Relaxed structures from a DFT study of these cases:
- the reaction O-H* + Hf(NMe2)4 → O-Hf(NMe2)3* + HNMe2 (Hf(NMe2)4 = tetrakis(dimethylamido)hafnium) at a full inhibitor layer of acetic acid (bound by AcOH + OH* → C2H3O2* + H2O; 4.5 per nm²), less one molecule per cell, on hydroxylated monoclinic ZrO2(-111), with 4.5 bridging OH per nm²
- tetrakis(dimethylamido)hafnium adsorbed on a full inhibitor layer of acetic acid (bound by AcOH + OH* → C2H3O2* + H2O; 4.5 per nm²), less one molecule per cell, on hydroxylated monoclinic ZrO2(-111), with 4.5 bridging OH per nm²
- the reaction [C2H3O2]* + Hf(NMe2)4 → NMe2* + [C2H3O2]Hf(NMe2)3* (Hf(NMe2)4 = tetrakis(dimethylamido)hafnium) at a full inhibitor layer of acetic acid (bound by AcOH + OH* → C2H3O2* + H2O; 4.5 per nm²), less one molecule per cell, on hydroxylated monoclinic ZrO2(-111), with 4.5 bridging OH per nm²
- the reaction [C2H3O2]* + Hf(NMe2)4 → NMe2* + [C2H3O2]Hf(NMe2)3* (Hf(NMe2)4 = tetrakis(dimethylamido)hafnium) at a full inhibitor layer of acetic acid (bound by AcOH + OH* → C2H3O2* + H2O; 4.5 per nm²) on hydroxylated monoclinic ZrO2(-111), with 4.5 bridging OH per nm²
- tetrakis(dimethylamido)hafnium adsorbed on a full inhibitor layer of acetic acid (bound by AcOH + OH* → C2H3O2* + H2O; 4.5 per nm²) on hydroxylated monoclinic ZrO2(-111), with 4.5 bridging OH per nm²

They can include metastable forms and reference structures, such as a clean host or a free molecule. Learned potentials proposed many of the starting structures, and made any amorphous part.

A slab (C12H24O84Zr36), relaxed in r2SCAN+rVV10 with the first 45 atoms held:
156
Lattice="11.9703 0 0 -4.9808 11.1149 0 0 0 27.5" pbc="T T F"
H 0.136 2.003 6.001
H 6.455 5.707 6.001
H 0.808 9.414 6
H 7.439 2.711 6.131
H 1.79 6.416 6.131
H -3.862 10.115 6.135
O -0.314 2.757 6.399
O 6.005 6.461 6.4
O 0.357 10.167 6.4
O 7.946 3.331 6.665
O 2.297 7.037 6.664
O -3.355 10.739 6.665
O 10.665 0.424 7.316
O 5.014 4.129 7.315
O -0.636 7.834 7.316
O 4.149 0.677 7.63
O 8.146 0.699 7.563
Zr 9.684 2.355 7.648
O -1.501 4.382 7.631
O 2.496 4.404 7.561
Zr 4.033 6.059 7.648
O -3.155 8.109 7.562
O 4.819 8.087 7.63
Zr -1.617 9.764 7.647
Zr 3.741 2.632 8.046
Zr -1.91 6.337 8.046
Zr 4.411 10.042 8.046
Zr 6.226 0.108 8.101
Zr 0.575 3.813 8.1
Zr 6.894 7.518 8.101
O 1.751 2.014 8.175
O 8.07 5.719 8.178
O 2.42 9.424 8.178
Zr 0.501 0.4 8.405
Zr 6.821 4.106 8.405
Zr 1.17 7.811 8.405
O 5.89 2.14 8.743
O 0.24 5.845 8.743
O 6.559 9.55 8.743
O -0.659 2.231 9.026
O 5.661 5.936 9.027
O 0.01 9.641 9.027
O 8.57 3.07 9.241
O 2.919 6.775 9.241
O -2.731 10.48 9.241
O 3.801 3.005 9.987
O -1.843 6.726 9.979
O 4.461 10.431 9.983
O 6.682 0.189 10.324
O 1.03 3.897 10.316
O 7.339 7.599 10.309
O 0.243 0.321 10.542
O 6.565 4.018 10.541
O 0.916 7.726 10.545
Zr 5.554 2.031 10.852
Zr -0.09 5.744 10.859
Zr 6.208 9.456 10.876
O -1.403 4.174 11.034
O 4.249 0.465 11.062
O 4.912 7.868 11.053
Zr -0.272 2.334 11.165
Zr 8.627 3.547 11.241
Zr 6.046 6.044 11.15
Zr 0.407 9.748 11.166
Zr 2.965 7.238 11.268
Zr -2.688 10.945 11.263
O 9.748 1.74 11.422
O 4.092 5.434 11.399
O -1.544 9.147 11.419
Zr 8.449 0.149 11.598
Zr 2.778 3.881 11.576
Zr -2.874 7.59 11.552
O 8.127 5.576 11.844
O 1.815 1.861 11.862
O 2.474 9.259 11.887
O 7.308 2 12.104
O 1.642 5.696 12.117
O -3.995 9.401 12.076
O 4.558 2.932 12.447
O -1.115 6.63 12.439
O 5.174 10.313 12.442
O -0.181 2.849 13.181
O 6.115 6.462 13.182
O 0.487 10.22 13.195
O 8.958 3.674 13.442
O 3.307 7.315 13.461
O -2.344 11.032 13.469
O -3.179 7.491 13.638
O 8.079 0.051 13.707
O 2.461 3.766 13.657
Zr 7.852 5.47 13.949
O 0.209 0.208 14.035
Zr 1.528 1.741 13.956
Zr 2.232 9.13 14.004
O 0.887 7.599 14.242
Zr 7.712 2.064 14.289
O 6.575 3.9 14.313
Zr 4.559 3.313 14.396
Zr 2.054 5.725 14.419
Zr -1.112 7.06 14.382
Zr -3.63 9.441 14.384
Zr 5.238 10.758 14.464
O 6.413 8.867 14.577
O 5.776 1.492 14.708
Zr -1.31 3.651 14.717
O 0.065 5.245 14.716
Zr 5.012 7.32 14.731
Zr -0.637 11.022 14.703
O 9.766 1.65 14.776
O 4.149 5.29 14.886
O -1.527 9.069 14.956
O 3.286 1.756 15.096
O -2.378 5.497 15.082
O 3.976 9.164 15.077
O 0.597 2.711 15.742
O 6.911 6.381 15.733
O 1.214 9.983 15.768
O 2.476 6.97 16.236
O -3.722 10.547 16.314
O 7.959 2.616 16.429
O 2.006 4.343 16.364
O 8.341 7.98 16.368
C 1.373 3.311 16.607
C 7.677 6.973 16.613
O 6.028 10.813 16.569
O 10.032 3.36 16.829
O 4.579 7.163 16.922
C 0.798 10.372 16.915
C -4.772 10.673 17.016
O -0.299 10.971 16.977
C 3.359 6.947 17.146
C 8.96 2.8 17.182
H 2.089 1.738 17.787
H 8.184 5.339 17.835
H 2.674 9.97 17.839
C 1.49 2.641 17.937
C 7.72 6.32 17.958
C 1.628 10.085 18.12
H 0.5 2.338 18.278
H 6.698 6.163 18.306
C -4.61 10.566 18.508
H 9.193 1.242 18.565
C 8.87 2.288 18.591
H 1.859 6.624 18.647
C 2.942 6.64 18.554
H 1.28 9.143 18.551
H 1.978 3.288 18.661
H 8.294 6.913 18.664
H 3.331 5.65 18.8
H 7.124 9.529 18.766
H -3.586 10.767 18.812
H 1.498 10.868 18.864
H 11.635 0.094 19.032
H 7.843 2.319 18.95
H 3.388 7.353 19.247
H 9.535 2.837 19.253

A slab (C18H46HfN4O83Zr36), relaxed in r2SCAN+rVV10 with the first 45 atoms held:
188
Lattice="11.9703 0 0 -4.9808 11.1149 0 0 0 30" pbc="T T F"
H 0.136 2.003 6.001
H 6.455 5.707 6.001
H 0.808 9.414 6
H 7.439 2.711 6.131
H 1.79 6.416 6.131
H -3.862 10.115 6.135
O -0.314 2.757 6.399
O 6.005 6.461 6.4
O 0.357 10.167 6.4
O 7.946 3.331 6.665
O 2.297 7.037 6.664
O -3.355 10.739 6.665
O 10.665 0.424 7.316
O 5.014 4.129 7.315
O -0.636 7.834 7.316
O 4.149 0.677 7.63
O 8.146 0.699 7.563
Zr 9.684 2.355 7.648
O -1.501 4.382 7.631
O 2.496 4.404 7.561
Zr 4.033 6.059 7.648
O -3.155 8.109 7.562
O 4.819 8.087 7.63
Zr -1.617 9.764 7.648
Zr 3.741 2.632 8.046
Zr -1.91 6.337 8.046
Zr 4.411 10.042 8.046
Zr 6.226 0.108 8.101
Zr 0.575 3.813 8.1
Zr 6.894 7.518 8.101
O 1.751 2.014 8.175
O 8.07 5.719 8.178
O 2.42 9.424 8.178
Zr 0.501 0.4 8.405
Zr 6.821 4.106 8.405
Zr 1.17 7.811 8.405
O 5.89 2.14 8.743
O 0.24 5.845 8.743
O 6.559 9.55 8.743
O -0.659 2.231 9.026
O 5.661 5.936 9.027
O 0.01 9.641 9.027
O 8.57 3.07 9.241
O 2.919 6.775 9.241
O -2.731 10.48 9.241
O 3.802 2.998 9.986
O -1.845 6.72 9.98
O 4.465 10.437 9.986
O 6.685 0.183 10.328
O 1.028 3.9 10.312
O 7.341 7.602 10.306
O 0.242 0.324 10.539
O 6.563 4.015 10.543
O 0.916 7.723 10.547
Zr 5.56 2.029 10.853
Zr -0.088 5.74 10.854
Zr 6.202 9.455 10.867
O -1.41 4.176 11.037
O 4.909 7.872 11.026
O 4.256 0.461 11.059
Zr -0.278 2.336 11.164
Zr 6.048 6.046 11.154
Zr 0.405 9.74 11.177
Zr -2.679 10.956 11.245
Zr 8.617 3.56 11.258
Zr 2.971 7.244 11.274
O 9.746 1.744 11.435
O 4.093 5.435 11.4
O -1.553 9.143 11.421
Zr 8.452 0.143 11.603
Zr 2.786 3.879 11.564
Zr -2.881 7.569 11.552
O 1.81 1.869 11.856
O 8.102 5.582 11.866
O 2.476 9.258 11.893
O 7.31 1.988 12.102
O 1.643 5.694 12.12
O -3.995 9.41 12.062
O 4.561 2.928 12.447
O -1.115 6.624 12.432
O 5.187 10.304 12.454
O -0.175 2.874 13.179
O 6.087 6.516 13.173
O 0.473 10.171 13.211
O -2.325 11.056 13.437
O 8.926 3.686 13.464
O 3.312 7.319 13.456
O 2.463 3.761 13.638
O -3.188 7.503 13.643
O 8.076 0.014 13.714
O 0.221 0.242 14.035
Zr 1.54 1.778 13.956
Zr 7.793 5.511 14.043
Zr 2.262 9.11 14.023
Zr 7.702 2.032 14.281
O 6.571 3.852 14.347
O 0.892 7.593 14.267
Zr -3.626 9.491 14.258
Zr 4.556 3.295 14.408
Zr 2.069 5.722 14.376
Zr -1.109 7.053 14.369
Zr 5.256 10.735 14.474
O 6.466 8.885 14.636
O 5.757 1.45 14.676
O 9.775 1.634 14.712
Zr -1.35 3.648 14.685
O 0.069 5.236 14.722
Zr -0.643 11.008 14.709
Zr 5.057 7.264 14.805
O 4.149 5.277 14.858
O -1.598 9.043 14.988
O 3.279 1.745 15.098
O -2.373 5.525 15.093
O 4.019 9.147 15.126
O 6.768 6.33 15.652
O 0.579 2.739 15.791
O 1.201 9.963 15.783
O 2.647 7.029 16.137
O -3.66 10.425 16.248
O 2.024 4.362 16.331
O 7.909 2.279 16.466
C 1.117 3.573 16.63
O 6.142 10.932 16.578
O 9.882 3.29 16.734
H 7.039 6.35 16.676
C 0.798 10.408 16.915
C -4.626 10.876 16.945
O -0.31 10.988 16.966
C 8.935 2.569 17.147
H 5.832 4.246 17.07
H 4.317 3.309 17.184
C 3.252 6.895 17.233
H -3.237 7.981 17.219
O 4.525 6.973 17.284
H 9.251 5.587 17.526
C 5.224 3.62 17.737
H 7.143 8.566 17.703
H 2.692 10.082 17.821
H 5.795 2.703 17.946
C 0.547 3.62 18.016
C 7.956 7.897 17.992
H -0.085 4.511 18.072
N 7.456 6.539 18.098
C 1.652 10.209 18.118
H 1.541 0.951 18.245
H -0.07 2.757 18.232
H 1.382 6.705 18.227
C 0.732 0.223 18.326
H 9.467 0.991 18.42
C 8.547 5.611 18.366
C 9.033 1.991 18.529
H 8.155 4.599 18.497
C 2.442 6.648 18.464
H 1.322 9.3 18.627
H 1.349 3.735 18.743
H 5.216 9.156 18.731
H 2.687 5.646 18.825
H 1.532 11.043 18.807
H -0.117 0.642 18.86
N 4.866 4.335 18.947
H -3.576 8.253 18.937
H -3.848 10.491 18.883
H 8.047 1.89 18.979
H 9.683 2.589 19.165
Hf 5.718 6.172 19.237
H 2.725 7.348 19.25
H 9.086 5.874 19.288
H 3.187 3.132 19.398
C 4.858 9.097 19.763
H 3.844 9.529 19.777
C 4.117 3.505 19.855
H 4.684 2.611 20.161
N 4.862 7.737 20.256
H 5.489 9.76 20.378
H 6.739 3.495 20.495
H 3.857 4.057 20.762
N 6.721 5.548 20.927
H 8.252 4.107 21.187
C 7.153 4.199 21.218
H 3.181 7.94 21.53
C 4.245 7.649 21.558
H 7.028 7.493 21.663
H 8.419 6.41 21.858
C 7.318 6.463 21.879
H 4.309 6.63 21.944
H 6.841 3.878 22.225
H 4.733 8.312 22.29
H 7.013 6.233 22.913

A slab (C18H46HfN4O83Zr36), relaxed in r2SCAN+rVV10 with the first 45 atoms held:
188
Lattice="11.9703 0 0 -4.9808 11.1149 0 0 0 30" pbc="T T F"
H 0.136 2.003 6.001
H 6.455 5.707 6.001
H 0.808 9.414 6
H 7.439 2.711 6.131
H 1.79 6.416 6.131
H -3.862 10.115 6.135
O -0.314 2.757 6.399
O 6.005 6.461 6.4
O 0.357 10.167 6.4
O 7.946 3.331 6.665
O 2.297 7.037 6.664
O -3.355 10.739 6.665
O 10.665 0.424 7.316
O 5.014 4.129 7.315
O -0.636 7.834 7.316
O 4.149 0.677 7.63
O 8.146 0.699 7.563
Zr 9.684 2.355 7.648
O -1.501 4.382 7.631
O 2.496 4.404 7.561
Zr 4.033 6.059 7.648
O -3.155 8.109 7.562
O 4.819 8.087 7.63
Zr -1.617 9.764 7.648
Zr 3.741 2.632 8.046
Zr -1.91 6.337 8.046
Zr 4.411 10.042 8.046
Zr 6.226 0.108 8.101
Zr 0.575 3.813 8.1
Zr 6.894 7.518 8.101
O 1.751 2.014 8.175
O 8.07 5.719 8.178
O 2.42 9.424 8.178
Zr 0.501 0.4 8.405
Zr 6.821 4.106 8.405
Zr 1.17 7.811 8.405
O 5.89 2.14 8.743
O 0.24 5.845 8.743
O 6.559 9.55 8.743
O -0.659 2.231 9.026
O 5.661 5.936 9.027
O 0.01 9.641 9.027
O 8.57 3.07 9.241
O 2.919 6.775 9.241
O -2.731 10.48 9.241
O 3.799 3 9.988
O -1.845 6.722 9.983
O 4.458 10.423 9.987
O 6.685 0.184 10.326
O 1.027 3.899 10.313
O 7.342 7.599 10.311
O 0.242 0.322 10.537
O 6.565 4.013 10.544
O 0.917 7.724 10.546
Zr 5.557 2.03 10.852
Zr -0.088 5.743 10.862
Zr 6.202 9.453 10.872
O -1.404 4.176 11.047
O 4.256 0.461 11.061
O 4.912 7.871 11.065
Zr -0.277 2.336 11.155
Zr 6.056 6.039 11.152
Zr 0.409 9.739 11.165
Zr -2.678 10.95 11.241
Zr 8.622 3.551 11.254
Zr 2.967 7.23 11.277
O 9.74 1.743 11.414
O 4.091 5.43 11.393
O -1.547 9.142 11.415
Zr 8.451 0.15 11.605
Zr 2.778 3.884 11.575
Zr -2.873 7.571 11.561
O 1.806 1.864 11.85
O 8.131 5.572 11.858
O 2.48 9.25 11.896
O 7.304 1.99 12.111
O 1.638 5.692 12.121
O -3.99 9.409 12.061
O 4.552 2.926 12.449
O -1.106 6.636 12.449
O 5.206 10.354 12.448
O -0.197 2.816 13.18
O 6.106 6.443 13.16
O 0.477 10.182 13.199
O -2.342 11.05 13.435
O 8.938 3.655 13.462
O 3.29 7.294 13.481
O 8.073 0.028 13.712
O 2.453 3.759 13.658
O -3.191 7.485 13.659
Zr 1.533 1.759 13.942
Zr 7.823 5.473 14.007
Zr 2.237 9.109 14.014
O 0.248 0.21 14.192
Zr 7.709 2.043 14.3
O 6.564 3.868 14.343
O 0.884 7.591 14.311
Zr -3.632 9.47 14.285
Zr 4.551 3.299 14.401
Zr -1.112 7.04 14.398
Zr 2.061 5.716 14.456
O 6.414 8.848 14.478
Zr 5.23 10.726 14.482
O 5.761 1.463 14.699
Zr -1.318 3.631 14.718
O 0.07 5.219 14.717
Zr 5.053 7.303 14.743
Zr -0.64 11.013 14.689
O 9.756 1.62 14.793
O 4.138 5.261 14.9
O -1.593 9.074 14.949
O 3.27 1.736 15.107
O -2.365 5.477 15.075
O 3.975 9.146 15.095
O 0.577 2.689 15.742
O 6.838 6.39 15.664
O 1.204 9.979 15.781
O 2.453 6.909 16.327
O 2.014 4.281 16.393
O -3.865 9.902 16.411
O 7.908 2.58 16.452
H 6.672 5.917 16.482
C 1.355 3.262 16.621
O 5.987 10.642 16.597
O 9.982 3.341 16.807
H -1.957 7.048 16.914
O 4.587 7.132 16.915
C 0.761 10.36 16.918
H -0.35 7.857 16.985
O -0.348 10.946 16.955
C 7.077 10.251 17.081
C 8.899 2.83 17.198
C 3.374 6.945 17.198
C -1.275 7.641 17.55
H -1.771 8.605 17.712
H 2.053 1.668 17.788
C 1.442 2.564 17.941
H 0.58 5.831 17.884
H 2.574 9.797 17.89
H -0.951 4.968 18.011
C 1.559 10.095 18.149
H 0.447 2.246 18.254
H 8.311 5.837 18.398
C -0.296 5.682 18.526
H 6.742 6.666 18.507
C 3.019 6.743 18.642
C 7.213 10.158 18.574
C 8.789 2.472 18.654
H 1.912 3.195 18.692
H 1.069 9.29 18.706
H 9.192 1.461 18.768
H 2.938 5.664 18.803
N -0.978 6.941 18.781
H 7.405 9.115 18.843
H 1.558 10.981 18.783
H 2.05 7.178 18.878
H -3.885 10.726 18.901
H 7.751 2.47 18.978
C 7.515 6.138 19.087
H 6.318 10.515 19.079
H -1.255 10.399 19.233
H 9.388 3.147 19.264
H 3.8 7.139 19.289
H 0.033 5.233 19.467
H 7.047 5.223 19.488
N 8.041 6.976 20.146
C -1.399 10.624 20.292
H 2.81 0.294 20.36
Hf -1.978 7.491 20.451
H 6.21 7.987 20.502
H -0.465 11.071 20.668
C 6.99 7.422 21.036
N -1.772 9.447 21.042
H 6.493 6.575 21.534
H 7.389 8.078 21.817
H 9.14 4.804 21.86
N -1.337 6.266 21.94
H -1.216 4.178 22.251
H 0.278 7.566 22.296
C -1.907 5.022 22.401
C -2.044 9.767 22.429
H 0.658 5.85 22.523
H -2.878 10.479 22.529
C -0.126 6.612 22.654
H -1.17 10.22 22.924
H -2.305 8.867 22.996
H -2.143 5.054 23.476
H -0.302 6.716 23.736

A slab (C18H46HfN4O83Zr36), relaxed in r2SCAN+rVV10 with the first 45 atoms held:
188
Lattice="11.9703 0 0 -4.9808 11.1149 0 0 0 30" pbc="T T F"
H 0.136 2.003 6.001
H 6.455 5.707 6.001
H 0.808 9.414 6
H 7.439 2.711 6.131
H 1.79 6.416 6.131
H -3.862 10.115 6.135
O -0.314 2.757 6.399
O 6.005 6.461 6.4
O 0.357 10.167 6.4
O 7.946 3.331 6.665
O 2.297 7.037 6.664
O -3.355 10.739 6.665
O 10.665 0.424 7.316
O 5.014 4.129 7.315
O -0.636 7.834 7.316
O 4.149 0.677 7.63
O 8.146 0.699 7.563
Zr 9.684 2.355 7.648
O -1.501 4.382 7.631
O 2.496 4.404 7.561
Zr 4.033 6.059 7.648
O -3.155 8.109 7.562
O 4.819 8.087 7.63
Zr -1.617 9.764 7.648
Zr 3.741 2.632 8.046
Zr -1.91 6.337 8.046
Zr 4.411 10.042 8.046
Zr 6.226 0.108 8.101
Zr 0.575 3.813 8.1
Zr 6.894 7.518 8.101
O 1.751 2.014 8.175
O 8.07 5.719 8.178
O 2.42 9.424 8.178
Zr 0.501 0.4 8.405
Zr 6.821 4.106 8.405
Zr 1.17 7.811 8.405
O 5.89 2.14 8.743
O 0.24 5.845 8.743
O 6.559 9.55 8.743
O -0.659 2.231 9.026
O 5.661 5.936 9.027
O 0.01 9.641 9.027
O 8.57 3.07 9.241
O 2.919 6.775 9.241
O -2.731 10.48 9.241
O 3.799 2.998 9.989
O -1.845 6.722 9.982
O 4.458 10.424 9.987
O 6.684 0.187 10.329
O 1.029 3.897 10.314
O 7.34 7.6 10.31
O 0.242 0.322 10.539
O 6.565 4.013 10.545
O 0.916 7.724 10.547
Zr 5.557 2.031 10.854
Zr -0.087 5.742 10.86
Zr 6.202 9.454 10.872
O -1.403 4.176 11.046
O 4.257 0.46 11.066
O 4.911 7.872 11.063
Zr -0.276 2.335 11.158
Zr 6.054 6.04 11.154
Zr 0.408 9.741 11.169
Zr -2.679 10.946 11.245
Zr 8.622 3.553 11.254
Zr 2.966 7.232 11.276
O 9.74 1.746 11.415
O 4.09 5.43 11.393
O -1.547 9.141 11.416
Zr 8.451 0.152 11.607
Zr 2.779 3.882 11.577
Zr -2.878 7.573 11.557
O 1.81 1.858 11.855
O 8.129 5.574 11.857
O 2.476 9.254 11.897
O 7.306 1.995 12.113
O 1.639 5.69 12.118
O -3.992 9.409 12.064
O -1.111 6.635 12.442
O 5.205 10.355 12.447
O 4.554 2.924 12.453
O -0.193 2.814 13.181
O 6.106 6.447 13.16
O 0.47 10.179 13.209
O -2.337 11.035 13.45
O 8.942 3.669 13.466
O 3.289 7.299 13.473
O 8.071 0.03 13.712
O 2.453 3.755 13.66
O -3.191 7.489 13.656
Zr 1.537 1.756 13.948
Zr 7.823 5.478 14.011
Zr 2.235 9.11 14.017
O 0.254 0.205 14.2
Zr 7.713 2.048 14.3
O 6.564 3.868 14.343
O 0.882 7.589 14.299
Zr -3.633 9.466 14.304
Zr 4.552 3.298 14.406
Zr 2.059 5.718 14.444
Zr -1.115 7.042 14.386
O 6.412 8.848 14.484
Zr 5.231 10.727 14.479
O 5.765 1.462 14.713
Zr -1.316 3.639 14.719
O 0.066 5.22 14.699
Zr 5.043 7.304 14.745
Zr -0.636 11.009 14.708
O 9.768 1.623 14.776
O 4.133 5.262 14.889
O -1.596 9.053 14.996
O 3.273 1.734 15.114
O -2.365 5.498 15.095
O 3.975 9.15 15.096
O 0.585 2.694 15.732
O 6.819 6.388 15.651
O 1.197 9.971 15.783
O 2.477 6.924 16.289
O 7.987 2.608 16.416
O 1.984 4.306 16.405
O -3.894 9.9 16.434
H 6.653 5.935 16.48
C 1.328 3.284 16.628
O 5.966 10.667 16.599
O 10.059 3.329 16.833
O 4.596 7.11 16.929
C 0.764 10.34 16.93
O -0.331 10.945 16.984
C 7.055 10.277 17.093
C 8.998 2.739 17.171
H 6.126 4.016 17.241
C 3.38 6.898 17.18
H 8.82 6.413 17.373
H 4.376 4.119 17.566
H 5.24 2.573 17.728
H 1.962 1.7 17.852
C 5.323 3.66 17.891
H 2.628 9.996 17.894
C 1.365 2.612 17.962
C 1.567 10.017 18.143
H 0.352 2.321 18.244
H 7.382 6.893 18.289
H 9.33 1.085 18.402
C 8.455 6.672 18.376
C 8.935 2.1 18.524
H 1.278 9.015 18.473
H -1.377 5.035 18.614
C 3.002 6.628 18.606
C 7.153 10.209 18.593
H 1.819 3.252 18.714
H 1.974 6.28 18.681
H -3.021 7.607 18.684
H 7.905 2.035 18.87
H 6.729 9.251 18.907
H -3.78 10.248 18.92
H 1.355 10.722 18.944
H 3.697 5.895 19.017
H 6.565 11.002 19.053
H 9.553 2.631 19.245
H 3.133 7.542 19.19
N 5.623 3.962 19.276
N 8.688 5.602 19.333
C -1.869 5.37 19.538
H -1.361 6.29 19.871
H 4.525 2.319 20.048
H 3.628 3.85 20.022
C 4.626 3.408 20.174
H -1.715 4.606 20.304
Hf 7.064 4.934 20.342
H 6.925 1.858 21.044
H 4.899 3.585 21.226
N 6.321 6.59 21.303
H 8.189 7.553 21.334
H 4.535 7.724 21.348
H 6.8 8.652 21.347
H 4.314 5.972 21.434
N 7.802 3.635 21.726
C 7.173 7.684 21.719
H 8.51 1.642 21.805
C 4.963 6.792 21.753
C 7.57 2.215 21.851
H 8.754 5.229 22.714
H 7.085 1.961 22.807
C 8.601 4.149 22.819
H 7.234 7.765 22.816
H 9.595 3.677 22.853
H 4.899 6.862 22.851
H 8.123 3.978 23.796

A slab (C10H22O83Zr36), relaxed in r2SCAN+rVV10 with the first 45 atoms held:
151
Lattice="11.9703 0 0 -4.9808 11.1149 0 0 0 27.5" pbc="T T F"
H 0.136 2.003 6.001
H 6.455 5.707 6.001
H 0.808 9.414 6
H 7.439 2.711 6.131
H 1.79 6.416 6.131
H -3.862 10.115 6.135
O -0.314 2.757 6.399
O 6.005 6.461 6.4
O 0.357 10.167 6.4
O 7.946 3.331 6.665
O 2.297 7.037 6.664
O -3.355 10.739 6.665
O 10.665 0.424 7.316
O 5.014 4.129 7.315
O -0.636 7.834 7.316
O 4.149 0.677 7.63
O 8.146 0.699 7.563
Zr 9.684 2.355 7.648
O -1.501 4.382 7.631
O 2.496 4.404 7.561
Zr 4.033 6.059 7.648
O -3.155 8.109 7.562
O 4.819 8.087 7.63
Zr -1.617 9.764 7.647
Zr 3.741 2.632 8.046
Zr -1.91 6.337 8.046
Zr 4.411 10.042 8.046
Zr 6.226 0.108 8.101
Zr 0.575 3.813 8.1
Zr 6.894 7.518 8.101
O 1.751 2.014 8.175
O 8.07 5.719 8.178
O 2.42 9.424 8.178
Zr 0.501 0.4 8.405
Zr 6.821 4.106 8.405
Zr 1.17 7.811 8.405
O 5.89 2.14 8.743
O 0.24 5.845 8.743
O 6.559 9.55 8.743
O -0.659 2.231 9.026
O 5.661 5.936 9.027
O 0.01 9.641 9.027
O 8.57 3.07 9.241
O 2.919 6.775 9.241
O -2.731 10.48 9.241
O 3.801 3 9.987
O -1.846 6.724 9.98
O 4.459 10.426 9.987
O 6.685 0.186 10.328
O 1.028 3.896 10.312
O 7.34 7.599 10.309
O 0.242 0.322 10.537
O 6.566 4.014 10.544
O 0.916 7.725 10.546
Zr 5.559 2.03 10.852
Zr -0.088 5.742 10.858
Zr 6.201 9.455 10.872
O -1.404 4.176 11.043
O 4.256 0.461 11.059
O 4.912 7.871 11.061
Zr -0.278 2.335 11.157
Zr 6.054 6.04 11.157
Zr 0.408 9.741 11.168
Zr -2.678 10.947 11.243
Zr 8.621 3.555 11.255
Zr 2.967 7.232 11.275
O 9.74 1.746 11.417
O 4.092 5.429 11.396
O -1.547 9.141 11.417
Zr 8.451 0.152 11.606
Zr 2.779 3.881 11.572
Zr -2.878 7.573 11.555
O 1.809 1.859 11.851
O 8.126 5.575 11.862
O 2.478 9.254 11.894
O 7.307 1.995 12.114
O 1.64 5.691 12.113
O -3.993 9.41 12.062
O 4.552 2.921 12.447
O -1.115 6.632 12.437
O 5.204 10.351 12.448
O -0.194 2.817 13.179
O 6.107 6.456 13.168
O 0.474 10.19 13.203
O -2.336 11.038 13.445
O 8.945 3.67 13.466
O 3.298 7.298 13.472
O 8.076 0.033 13.712
O 2.455 3.756 13.654
O -3.19 7.492 13.653
Zr 1.536 1.756 13.943
Zr 7.824 5.482 14.017
Zr 2.239 9.109 14.012
O 0.248 0.209 14.18
Zr 7.714 2.053 14.301
O 6.561 3.872 14.323
O 0.88 7.592 14.269
Zr -3.632 9.468 14.295
Zr 4.553 3.298 14.398
Zr 2.058 5.718 14.432
Zr -1.114 7.044 14.379
O 6.416 8.851 14.497
Zr 5.231 10.731 14.48
O 5.769 1.466 14.717
Zr -1.314 3.643 14.72
O 0.069 5.222 14.693
Zr -0.634 11.009 14.705
O 9.759 1.626 14.795
Zr 5.046 7.303 14.755
O 4.135 5.26 14.896
O -1.591 9.056 14.985
O 3.275 1.734 15.108
O -2.361 5.5 15.089
O 3.978 9.149 15.096
O 0.588 2.693 15.731
O 6.826 6.387 15.673
O 1.199 9.965 15.771
O 2.446 6.932 16.262
O 7.964 2.67 16.422
O 1.997 4.302 16.396
O -3.87 9.945 16.412
H 6.681 5.926 16.502
C 1.356 3.27 16.616
O 5.98 10.679 16.597
O 10.052 3.36 16.834
O 4.554 7.106 16.94
C 0.78 10.344 16.921
O -0.317 10.942 16.983
C 7.077 10.304 17.079
C 8.963 2.836 17.185
C 3.335 6.896 17.167
H 2.042 1.655 17.764
H 2.663 10.002 17.849
C 1.45 2.561 17.928
C 1.608 10.041 18.123
H 0.452 2.258 18.247
H 1.318 9.053 18.488
H 9.185 1.298 18.59
C 8.848 2.34 18.597
C 2.921 6.582 18.575
C 7.2 10.222 18.576
H 1.935 3.179 18.679
H 1.838 6.566 18.672
H 3.31 5.59 18.816
H 7.815 2.363 18.937
H 6.937 9.202 18.868
H -3.744 10.407 18.889
H 1.423 10.77 18.909
H 6.509 10.907 19.063
H 9.496 2.904 19.264
H 3.371 7.291 19.27
